Relaxed structures: Fm-3m RbF(100) on Pm-3m CsPbCl3(100)

2 cells of RbF(100) on 1 of CsPbCl3(100), with [010] along [010]; the film is strained by +0.7% and +0.7% in the plane and +0.0% along its normal. The learned potential PET-MAD placed the film on the substrate, for up to three pairs of terminations. DFT then relaxed up to 6 Å on each side of the interface, with the rest of the substrate held and the rest of the film rigid, and the same atoms of each slab alone.

The interface (12 Cl, 4 Cs, 14 F, 4 Pb and 14 Rb atoms), relaxed in r2SCAN+rVV10:
48
Lattice="5.6251 0 0 0 5.6251 0 0 0 53.76" pbc="T T F"
Cl 2.775 2.801 7.141
Cs 5.617 5.624 7.686
Pb 2.801 2.815 9.911
Cl 2.793 0.001 10.045
Cl 5.617 2.798 10.05
Cs 0 0 12.837
Cl 2.813 2.813 12.837
Cl 2.813 0 15.649
Cl 0 2.813 15.649
Pb 2.813 2.813 15.649
Cs 0 0 18.462
Cl 2.813 2.813 18.462
Cl 2.813 0 21.274
Cl 0 2.813 21.274
Pb 2.813 2.813 21.274
Cs 0.013 0.027 24.044
Cl 2.819 2.834 24.105
Cl 2.819 0.026 26.54
Cl 0.008 2.859 26.537
Pb 2.824 2.86 26.877
F 2.835 2.934 29.503
Rb 2.837 0.121 29.803
Rb 0.023 2.96 29.8
F 0.024 0.145 30.038
F 2.846 0.135 32.622
Rb 2.847 2.947 32.587
F 0.034 2.954 32.62
Rb 0.034 0.14 32.68
F 0.037 0.152 35.422
Rb 2.85 0.152 35.422
Rb 0.037 2.965 35.422
F 2.85 2.965 35.422
Rb 0.037 0.152 38.216
F 2.85 0.152 38.216
F 0.037 2.965 38.216
Rb 2.85 2.965 38.216
F 0.037 0.152 41.009
Rb 2.85 0.152 41.009
Rb 0.037 2.965 41.009
F 2.85 2.965 41.009
Rb 0.047 0.161 43.8
F 2.848 0.155 43.83
F 0.035 2.968 43.83
Rb 2.86 2.973 43.8
F 0.036 0.151 46.548
F 2.848 2.963 46.548
Rb 2.849 0.152 46.6
Rb 0.037 2.965 46.6

The strained slab of Fm-3m RbF(100) alone (14 F and 14 Rb atoms), relaxed in r2SCAN+rVV10:
28
Lattice="5.6251 0 0 0 5.6251 0 0 0 30.24" pbc="T T F"
Rb 2.836 0.152 6.743
Rb 0.026 2.971 6.732
F 0.023 0.155 6.784
F 2.838 2.966 6.792
Rb 0.031 0.156 9.549
F 2.84 0.153 9.515
F 0.03 2.969 9.511
Rb 2.848 2.964 9.542
F 0.041 0.165 12.331
Rb 2.853 0.165 12.331
Rb 0.041 2.977 12.331
F 2.853 2.977 12.331
Rb 0.041 0.165 15.124
F 2.853 0.165 15.124
F 0.041 2.977 15.124
Rb 2.853 2.977 15.124
F 0.041 0.165 17.918
Rb 2.853 0.165 17.918
Rb 0.041 2.977 17.918
F 2.853 2.977 17.918
Rb 0.051 0.173 20.709
F 2.851 0.167 20.738
F 0.039 2.98 20.738
Rb 2.863 2.986 20.709
F 0.039 0.163 23.456
Rb 2.853 0.165 23.508
Rb 0.04 2.977 23.508
F 2.852 2.975 23.456

The interface (12 Cl, 4 Cs, 14 F, 4 Pb and 14 Rb atoms), relaxed in r2SCAN+rVV10:
48
Lattice="5.6251 0 0 0 5.6251 0 0 0 53.76" pbc="T T F"
Pb 2.801 2.806 7.269
Cl 5.622 2.8 7.663
Cl 2.805 5.62 7.663
Cl 2.81 2.803 9.944
Cs 5.623 5.618 9.991
Cl 2.813 0 12.815
Cl 0 2.813 12.815
Pb 2.813 2.813 12.815
Cs 0 0 15.628
Cl 2.813 2.813 15.628
Cl 2.813 0 18.44
Cl 0 2.813 18.44
Pb 2.813 2.813 18.44
Cs 0 0 21.253
Cl 2.813 2.813 21.253
Cl 2.941 0.017 24.045
Pb 2.871 2.822 24.136
Cl 0.064 2.88 24.051
Cs 0.212 0.133 26.436
Cl 2.739 2.664 26.914
F 0.567 0.402 29.392
Rb 3.395 0.519 29.671
Rb 0.706 3.229 29.676
F 3.554 3.364 29.956
Rb 0.616 0.43 32.427
F 3.426 0.475 32.461
F 0.666 3.24 32.466
Rb 3.47 3.281 32.573
F 0.657 0.439 35.286
Rb 3.47 0.439 35.286
Rb 0.657 3.252 35.286
F 3.47 3.252 35.286
Rb 0.657 0.439 38.08
F 3.47 0.439 38.08
F 0.657 3.252 38.08
Rb 3.47 3.252 38.08
F 0.657 0.439 40.874
Rb 3.47 0.439 40.874
Rb 0.657 3.252 40.874
F 3.47 3.252 40.874
Rb 0.667 0.448 43.665
F 3.468 0.442 43.694
F 0.655 3.255 43.694
Rb 3.479 3.26 43.665
F 0.655 0.438 46.412
F 3.468 3.25 46.412
Rb 3.469 0.439 46.464
Rb 0.656 3.252 46.464
